Relaxed crystal structures

Ni3Al6Si (R-3m), relaxed in r2SCAN:
{"group": "R-3m", "cell": {"a": 11.663, "c": 7.155}, "sites": [["Ni", "18h", 0.113, -0.113, 0.2392], ["Al", "18g", 0.2583, 0, 0.5], ["Al", "18h", -0.1059, 0.1059, 0.11], ["Si", "6c", 0, 0, 0.3315]]}

ScMgNiAl (C2/m), relaxed in r2SCAN:
{"group": "C2/m", "cell": {"a": 9.436, "b": 3.918, "c": 7.5, "beta": 87.19}, "sites": [["Sc", "4i", 0.0634, 0, 0.2235], ["Ni", "4i", 0.7706, 0, 0.2219], ["Al", "4i", 0.354, 0, 0.0551], ["Mg", "4i", 0.352, 0, 0.4425]]}

ScMgNiAl (Cmc21), relaxed in r2SCAN:
{"group": "Cmc2_1", "cell": {"a": 4.109, "b": 9.238, "c": 7.202}, "sites": [["Sc", "4a", 0, 0.0616, 0.25], ["Ni", "4a", 0, 0.7781, 0.2405], ["Al", "4a", 0, 0.3422, 0.047], ["Mg", "4a", 0, 0.3581, 0.438]]}

Mg2NiAl (C2/m), relaxed in r2SCAN:
{"group": "C2/m", "cell": {"a": 9.295, "b": 3.782, "c": 7.742, "beta": 88.33}, "sites": [["Mg", "4i", 0.0561, 0, 0.2297], ["Ni", "4i", 0.7627, 0, 0.2249], ["Al", "4i", 0.3462, 0, 0.0587], ["Mg", "4i", 0.3518, 0, 0.4337]]}

Sc2Mg3Ni4Al7 (Cm), relaxed in r2SCAN:
{"group": "Cm", "cell": {"a": 9.344, "b": 3.956, "c": 13.878, "beta": 89.31}, "sites": [["Sc", "2a", 0.066, 0, 0], ["Ni", "2a", 0.7859, 0, 0.0045], ["Al", "2a", 0.3509, 0, 0.0986], ["Al", "2a", 0.3553, 0, 0.9066], ["Sc", "2a", 0.9278, 0, 0.2489], ["Ni", "2a", 0.2082, 0, 0.2448], ["Al", "2a", 0.6428, 0, 0.1508], ["Al", "2a", 0.6383, 0, 0.3428], ["Mg", "2a", 0.0615, 0, 0.4947], ["Ni", "2a", 0.772, 0, 0.4909], ["Al", "2a", 0.3377, 0, 0.3966], ["Mg", "2a", 0.3626, 0, 0.598], ["Mg", "2a", 0.9434, 0, 0.7617], ["Ni", "2a", 0.2185, 0, 0.7603], ["Al", "2a", 0.6706, 0, 0.6576], ["Al", "2a", 0.6555, 0, 0.8534]]}
